Relaxed structures from a DFT study of MoI3 adsorbed on Mo(321)

They can include metastable forms and reference structures, such as a clean host or a free molecule. Learned potentials proposed many of the starting structures, and made any amorphous part.

A slab (I3Mo67), relaxed in rev-vdW-DF2 with the first 30 atoms held:
70
Lattice="9.9571 0 0 -1.9914 11.1768 0 0 0 25" pbc="T T F"
Mo 0 0 6
Mo 7.966 1.863 6
Mo 5.974 3.726 6
Mo 3.983 5.588 6
Mo 1.991 7.451 6
Mo 0 9.314 6
Mo 2.987 0.532 6.841
Mo 0.996 2.395 6.841
Mo 8.961 4.258 6.841
Mo 6.97 6.121 6.841
Mo 4.978 7.983 6.841
Mo 2.987 9.846 6.841
Mo 5.974 1.065 7.683
Mo 3.983 2.927 7.683
Mo 1.991 4.79 7.683
Mo 0 6.653 7.683
Mo 7.966 8.516 7.683
Mo 5.974 10.379 7.683
Mo 8.961 1.597 8.525
Mo 6.97 3.46 8.525
Mo 4.978 5.322 8.525
Mo 2.987 7.185 8.525
Mo 0.996 9.048 8.525
Mo -0.996 10.911 8.525
Mo 3.983 0.266 9.366
Mo 1.991 2.129 9.366
Mo 0 3.992 9.366
Mo 7.966 5.854 9.366
Mo 5.974 7.717 9.366
Mo 3.983 9.58 9.366
Mo 6.984 0.794 10.182
Mo 4.989 2.662 10.235
Mo 3.01 4.525 10.22
Mo 1.02 6.384 10.217
Mo -0.972 8.235 10.206
Mo 6.987 10.111 10.214
Mo 0.03 1.313 11.059
Mo 8.005 3.168 11.055
Mo 6.029 5.041 11.077
Mo 4.026 6.895 11.071
Mo 2.031 8.763 11.065
Mo 0.043 10.631 11.079
Mo 4.992 9.299 11.85
Mo 3.024 1.857 11.908
Mo 1.026 3.7 11.908
Mo -0.954 5.569 11.924
Mo 7.008 7.429 11.914
Mo 3.022 11.168 11.888
Mo 7.965 0.536 12.738
Mo 5.989 2.396 12.715
Mo 8.01 9.803 12.738
Mo 3.984 4.268 12.791
Mo 2.009 6.107 12.779
Mo 0.015 7.968 12.78
Mo 6.952 4.833 13.501
Mo 4.965 6.655 13.482
Mo 3.009 8.553 13.483
Mo 1.018 10.346 13.481
Mo 0.958 1.026 13.566
Mo 8.927 2.944 13.551
Mo 4.004 1.524 14.222
Mo 1.966 3.541 14.259
Mo 0.007 5.316 14.261
Mo 7.986 7.178 14.297
Mo 6.012 9.093 14.262
Mo 3.996 10.934 14.259
Mo 8.894 0.283 15.007
I 7.973 2.627 16.225
I 2.033 1.555 16.302
I 7.547 8.911 16.59

A slab (I3Mo67), relaxed in rev-vdW-DF2 with the first 30 atoms held:
70
Lattice="9.9571 0 0 -1.9914 11.1768 0 0 0 25" pbc="T T F"
Mo 0 0 6
Mo 7.966 1.863 6
Mo 5.974 3.726 6
Mo 3.983 5.588 6
Mo 1.991 7.451 6
Mo 0 9.314 6
Mo 2.987 0.532 6.841
Mo 0.996 2.395 6.841
Mo 8.961 4.258 6.841
Mo 6.97 6.121 6.841
Mo 4.978 7.983 6.841
Mo 2.987 9.846 6.841
Mo 5.974 1.065 7.683
Mo 3.983 2.927 7.683
Mo 1.991 4.79 7.683
Mo 0 6.653 7.683
Mo 7.966 8.516 7.683
Mo 5.974 10.379 7.683
Mo 8.961 1.597 8.525
Mo 6.97 3.46 8.525
Mo 4.978 5.322 8.525
Mo 2.987 7.185 8.525
Mo 0.996 9.048 8.525
Mo -0.996 10.911 8.525
Mo 3.983 0.266 9.366
Mo 1.991 2.129 9.366
Mo 0 3.992 9.366
Mo 7.966 5.854 9.366
Mo 5.974 7.717 9.366
Mo 3.983 9.58 9.366
Mo 6.977 0.793 10.185
Mo 4.992 2.663 10.227
Mo 3.009 4.525 10.224
Mo 1.022 6.382 10.22
Mo -0.969 8.241 10.211
Mo 6.99 10.106 10.214
Mo 0.038 1.318 11.045
Mo 7.998 3.166 11.043
Mo 6.024 5.041 11.065
Mo 4.028 6.894 11.071
Mo 2.036 8.766 11.079
Mo 0.041 10.622 11.071
Mo 4.989 0.003 11.875
Mo 3.041 1.855 11.903
Mo 1.034 3.707 11.924
Mo -0.962 5.562 11.903
Mo 7.013 7.437 11.912
Mo 5.007 9.297 11.903
Mo 7.969 0.538 12.7
Mo 6.001 2.411 12.744
Mo 4.01 4.259 12.79
Mo 2.012 6.104 12.79
Mo 0.039 7.966 12.767
Mo 7.998 9.818 12.78
Mo 1.011 1.038 13.512
Mo 6.955 4.823 13.473
Mo 4.953 6.658 13.492
Mo 3.016 8.54 13.489
Mo 1.037 10.326 13.516
Mo 8.958 2.896 13.558
Mo 3.968 1.586 14.23
Mo 1.965 3.474 14.253
Mo -0.062 5.379 14.261
Mo 7.947 7.163 14.253
Mo 6.039 9.028 14.299
Mo 4.056 10.976 14.266
Mo 8.857 0.369 14.946
I 2.176 0.132 16.051
I -0.201 3.403 16.325
I 5.159 10.144 16.798

A slab (I3Mo67), relaxed in rev-vdW-DF2 with the first 30 atoms held:
70
Lattice="9.9571 0 0 -1.9914 11.1768 0 0 0 25" pbc="T T F"
Mo 0 0 6
Mo 7.966 1.863 6
Mo 5.974 3.726 6
Mo 3.983 5.588 6
Mo 1.991 7.451 6
Mo 0 9.314 6
Mo 2.987 0.532 6.841
Mo 0.996 2.395 6.841
Mo 8.961 4.258 6.841
Mo 6.97 6.121 6.841
Mo 4.978 7.983 6.841
Mo 2.987 9.846 6.841
Mo 5.974 1.065 7.683
Mo 3.983 2.927 7.683
Mo 1.991 4.79 7.683
Mo 0 6.653 7.683
Mo 7.966 8.516 7.683
Mo 5.974 10.379 7.683
Mo 8.961 1.597 8.525
Mo 6.97 3.46 8.525
Mo 4.978 5.322 8.525
Mo 2.987 7.185 8.525
Mo 0.996 9.048 8.525
Mo -0.996 10.911 8.525
Mo 3.983 0.266 9.366
Mo 1.991 2.129 9.366
Mo 0 3.992 9.366
Mo 7.966 5.854 9.366
Mo 5.974 7.717 9.366
Mo 3.983 9.58 9.366
Mo 6.989 0.786 10.207
Mo 4.988 2.653 10.187
Mo 2.995 4.53 10.222
Mo 1.014 6.391 10.224
Mo -0.978 8.247 10.232
Mo 7.001 10.098 10.216
Mo 5.998 5.037 11.037
Mo 0.044 1.309 11.063
Mo 8.01 3.185 11.058
Mo 4.032 6.906 11.068
Mo 2.033 8.758 11.071
Mo 0.045 10.627 11.086
Mo 3.007 1.86 11.852
Mo 1.055 3.71 11.896
Mo -0.954 5.564 11.919
Mo 6.999 7.415 11.927
Mo 5.017 9.3 11.917
Mo 3.004 11.156 11.91
Mo 7.97 0.516 12.723
Mo 5.963 2.398 12.695
Mo 3.992 4.258 12.74
Mo 2.021 6.143 12.781
Mo 0.016 7.954 12.809
Mo 8.005 9.808 12.76
Mo 0.983 1.055 13.525
Mo 8.981 2.911 13.504
Mo 6.928 4.754 13.537
Mo 4.952 6.691 13.483
Mo 2.984 8.524 13.511
Mo 1.027 10.401 13.481
Mo 2.004 3.448 14.214
Mo 4.014 1.664 14.268
Mo -0.008 5.271 14.252
Mo 7.903 7.189 14.274
Mo 5.994 9.075 14.283
Mo 4.01 10.887 14.311
Mo 6.92 2.262 14.952
I 9.099 0.354 15.715
I 7.856 4.93 16.287
I 5.098 0.867 16.783

A slab (I3Mo67), relaxed in rev-vdW-DF2 with the first 30 atoms held:
70
Lattice="9.9571 0 0 -1.9914 11.1768 0 0 0 25" pbc="T T F"
Mo 0 0 6
Mo 7.966 1.863 6
Mo 5.974 3.726 6
Mo 3.983 5.588 6
Mo 1.991 7.451 6
Mo 0 9.314 6
Mo 2.987 0.532 6.841
Mo 0.996 2.395 6.841
Mo 8.961 4.258 6.841
Mo 6.97 6.121 6.841
Mo 4.978 7.983 6.841
Mo 2.987 9.846 6.841
Mo 5.974 1.065 7.683
Mo 3.983 2.927 7.683
Mo 1.991 4.79 7.683
Mo 0 6.653 7.683
Mo 7.966 8.516 7.683
Mo 5.974 10.379 7.683
Mo 8.961 1.597 8.525
Mo 6.97 3.46 8.525
Mo 4.978 5.322 8.525
Mo 2.987 7.185 8.525
Mo 0.996 9.048 8.525
Mo -0.996 10.911 8.525
Mo 3.983 0.266 9.366
Mo 1.991 2.129 9.366
Mo 0 3.992 9.366
Mo 7.966 5.854 9.366
Mo 5.974 7.717 9.366
Mo 3.983 9.58 9.366
Mo 6.986 0.793 10.207
Mo 4.983 2.659 10.189
Mo 2.993 4.522 10.23
Mo 1.013 6.398 10.219
Mo -0.973 8.245 10.229
Mo 6.994 10.101 10.209
Mo 5.995 5.036 11.038
Mo 0.047 1.316 11.072
Mo 7.993 3.179 11.054
Mo 4.032 6.904 11.07
Mo 2.035 8.764 11.073
Mo 0.042 10.617 11.069
Mo 1.012 3.74 11.846
Mo 3.003 11.166 11.844
Mo 3.012 1.856 11.909
Mo -0.963 5.566 11.918
Mo 6.994 7.433 11.924
Mo 5.015 9.304 11.922
Mo 7.992 0.492 12.744
Mo 5.969 2.405 12.742
Mo 3.961 4.256 12.747
Mo 2.016 6.131 12.772
Mo 0.001 7.949 12.799
Mo 7.986 9.819 12.782
Mo 1.023 1.076 13.472
Mo 8.958 2.87 13.511
Mo 6.912 4.795 13.536
Mo 4.966 6.691 13.475
Mo 2.975 8.545 13.484
Mo 1.016 10.411 13.49
Mo 4.043 1.535 14.295
Mo 1.949 3.486 14.278
Mo 0.019 5.236 14.252
Mo 7.894 7.228 14.293
Mo 6.016 9.028 14.318
Mo 4.018 10.976 14.293
Mo 6.997 2.24 14.962
I 7.88 4.998 16.281
I 3.333 2.873 16.641
I 5.578 10.811 16.599

A slab (I3Mo67), relaxed in rev-vdW-DF2 with the first 30 atoms held:
70
Lattice="9.9571 0 0 -1.9914 11.1768 0 0 0 25" pbc="T T F"
Mo 0 0 6
Mo 7.966 1.863 6
Mo 5.974 3.726 6
Mo 3.983 5.588 6
Mo 1.991 7.451 6
Mo 0 9.314 6
Mo 2.987 0.532 6.841
Mo 0.996 2.395 6.841
Mo 8.961 4.258 6.841
Mo 6.97 6.121 6.841
Mo 4.978 7.983 6.841
Mo 2.987 9.846 6.841
Mo 5.974 1.065 7.683
Mo 3.983 2.927 7.683
Mo 1.991 4.79 7.683
Mo 0 6.653 7.683
Mo 7.966 8.516 7.683
Mo 5.974 10.379 7.683
Mo 8.961 1.597 8.525
Mo 6.97 3.46 8.525
Mo 4.978 5.322 8.525
Mo 2.987 7.185 8.525
Mo 0.996 9.048 8.525
Mo -0.996 10.911 8.525
Mo 3.983 0.266 9.366
Mo 1.991 2.129 9.366
Mo 0 3.992 9.366
Mo 7.966 5.854 9.366
Mo 5.974 7.717 9.366
Mo 3.983 9.58 9.366
Mo 6.991 0.795 10.218
Mo 5.002 2.661 10.216
Mo 3.009 4.515 10.21
Mo 1.014 6.383 10.213
Mo -0.986 8.243 10.18
Mo 6.982 10.11 10.238
Mo 2.028 8.75 11.044
Mo 0.052 1.313 11.066
Mo 8.008 3.171 11.068
Mo 6.016 5.037 11.069
Mo 4.027 6.904 11.079
Mo 0.041 10.621 11.063
Mo 3.026 1.85 11.906
Mo 1.033 3.707 11.911
Mo -0.99 5.583 11.854
Mo 7.002 7.444 11.886
Mo 5.006 9.315 11.914
Mo 3.016 11.149 11.906
Mo 0 7.992 12.726
Mo 7.962 9.844 12.728
Mo 7.966 0.548 12.793
Mo 5.992 2.375 12.766
Mo 3.997 4.24 12.781
Mo 2.042 6.083 12.762
Mo 0.979 1.101 13.494
Mo 8.946 2.931 13.47
Mo 6.99 4.821 13.487
Mo 5.02 6.631 13.479
Mo 0.981 10.406 13.507
Mo 2.96 8.479 13.556
Mo 3.975 1.568 14.247
Mo 2.011 3.405 14.301
Mo 0.064 5.383 14.265
Mo 8.003 7.19 14.302
Mo 5.966 9.002 14.252
Mo 3.938 10.981 14.274
Mo 0.816 7.755 14.998
I 3.832 8.973 16.294
I -1.403 8.749 16.547
I 1.426 4.893 16.655

A slab (I3Mo67), relaxed in rev-vdW-DF2 with the first 30 atoms held:
70
Lattice="9.9571 0 0 -1.9914 11.1768 0 0 0 25" pbc="T T F"
Mo 0 0 6
Mo 7.966 1.863 6
Mo 5.974 3.726 6
Mo 3.983 5.588 6
Mo 1.991 7.451 6
Mo 0 9.314 6
Mo 2.987 0.532 6.841
Mo 0.996 2.395 6.841
Mo 8.961 4.258 6.841
Mo 6.97 6.121 6.841
Mo 4.978 7.983 6.841
Mo 2.987 9.846 6.841
Mo 5.974 1.065 7.683
Mo 3.983 2.927 7.683
Mo 1.991 4.79 7.683
Mo 0 6.653 7.683
Mo 7.966 8.516 7.683
Mo 5.974 10.379 7.683
Mo 8.961 1.597 8.525
Mo 6.97 3.46 8.525
Mo 4.978 5.322 8.525
Mo 2.987 7.185 8.525
Mo 0.996 9.048 8.525
Mo -0.996 10.911 8.525
Mo 3.983 0.266 9.366
Mo 1.991 2.129 9.366
Mo 0 3.992 9.366
Mo 7.966 5.854 9.366
Mo 5.974 7.717 9.366
Mo 3.983 9.58 9.366
Mo 6.983 0.799 10.227
Mo 5 2.661 10.224
Mo 3.013 4.519 10.219
Mo 1.023 6.378 10.211
Mo -0.975 8.243 10.214
Mo 6.977 10.106 10.185
Mo 0.033 1.303 11.043
Mo 0.038 10.632 11.046
Mo 8.016 3.178 11.066
Mo 6.02 5.03 11.071
Mo 4.028 6.903 11.079
Mo 2.033 8.759 11.071
Mo 3.025 1.843 11.925
Mo 1.03 3.698 11.903
Mo -0.952 5.573 11.912
Mo 7 7.434 11.903
Mo 4.989 9.317 11.875
Mo 3.041 11.169 11.903
Mo 7.992 0.547 12.744
Mo 7.97 9.852 12.702
Mo 6.002 2.395 12.79
Mo 4.004 4.241 12.789
Mo 2.032 6.103 12.768
Mo 0.033 7.955 12.78
Mo 8.947 2.959 13.473
Mo 6.946 4.793 13.492
Mo 5.008 6.676 13.49
Mo 3.029 8.463 13.515
Mo 1.011 10.35 13.512
Mo 0.991 1.032 13.559
Mo 3.967 10.896 14.23
Mo 3.958 1.611 14.254
Mo 1.93 3.514 14.261
Mo -0.017 5.3 14.253
Mo 8.032 7.163 14.299
Mo 6.047 9.111 14.266
Mo -1.099 9.678 14.948
I 2.172 9.442 16.05
I 1.789 1.536 16.325
I 7.151 8.273 16.798

A slab (I3Mo67), relaxed in rev-vdW-DF2 with the first 30 atoms held:
70
Lattice="9.9571 0 0 -1.9914 11.1768 0 0 0 25" pbc="T T F"
Mo 0 0 6
Mo 7.966 1.863 6
Mo 5.974 3.726 6
Mo 3.983 5.588 6
Mo 1.991 7.451 6
Mo 0 9.314 6
Mo 2.987 0.532 6.841
Mo 0.996 2.395 6.841
Mo 8.961 4.258 6.841
Mo 6.97 6.121 6.841
Mo 4.978 7.983 6.841
Mo 2.987 9.846 6.841
Mo 5.974 1.065 7.683
Mo 3.983 2.927 7.683
Mo 1.991 4.79 7.683
Mo 0 6.653 7.683
Mo 7.966 8.516 7.683
Mo 5.974 10.379 7.683
Mo 8.961 1.597 8.525
Mo 6.97 3.46 8.525
Mo 4.978 5.322 8.525
Mo 2.987 7.185 8.525
Mo 0.996 9.048 8.525
Mo -0.996 10.911 8.525
Mo 3.983 0.266 9.366
Mo 1.991 2.129 9.366
Mo 0 3.992 9.366
Mo 7.966 5.854 9.366
Mo 5.974 7.717 9.366
Mo 3.983 9.58 9.366
Mo 6.98 0.792 10.18
Mo 4.99 2.659 10.238
Mo 3.008 4.521 10.218
Mo 1.019 6.387 10.216
Mo -0.974 8.241 10.21
Mo 6.988 10.108 10.213
Mo 0.036 1.299 11.044
Mo 8.007 3.17 11.063
Mo 6.025 5.039 11.066
Mo 4.025 6.896 11.068
Mo 2.033 8.762 11.069
Mo 0.044 10.63 11.079
Mo 3.013 1.863 11.913
Mo 1.024 3.698 11.906
Mo -0.957 5.575 11.906
Mo 7.006 7.433 11.912
Mo 4.984 9.309 11.855
Mo 3.018 11.17 11.886
Mo 7.965 0.54 12.727
Mo 5.97 2.393 12.728
Mo 3.982 4.273 12.793
Mo 2.009 6.1 12.767
Mo 0.014 7.965 12.781
Mo 8.017 9.809 12.763
Mo 8.945 2.955 13.507
Mo 6.952 4.826 13.494
Mo 4.962 6.657 13.469
Mo 3.006 8.546 13.488
Mo 1.037 10.356 13.478
Mo 0.968 1.028 13.555
Mo -0.008 5.293 14.247
Mo 3.974 1.55 14.252
Mo 1.945 3.53 14.274
Mo 7.984 7.128 14.3
Mo 6.038 9.111 14.267
Mo 4.019 10.915 14.302
Mo 8.778 0.307 14.997
I 1.841 1.522 16.293
I 6.56 1.3 16.546
I 7.386 8.596 16.66
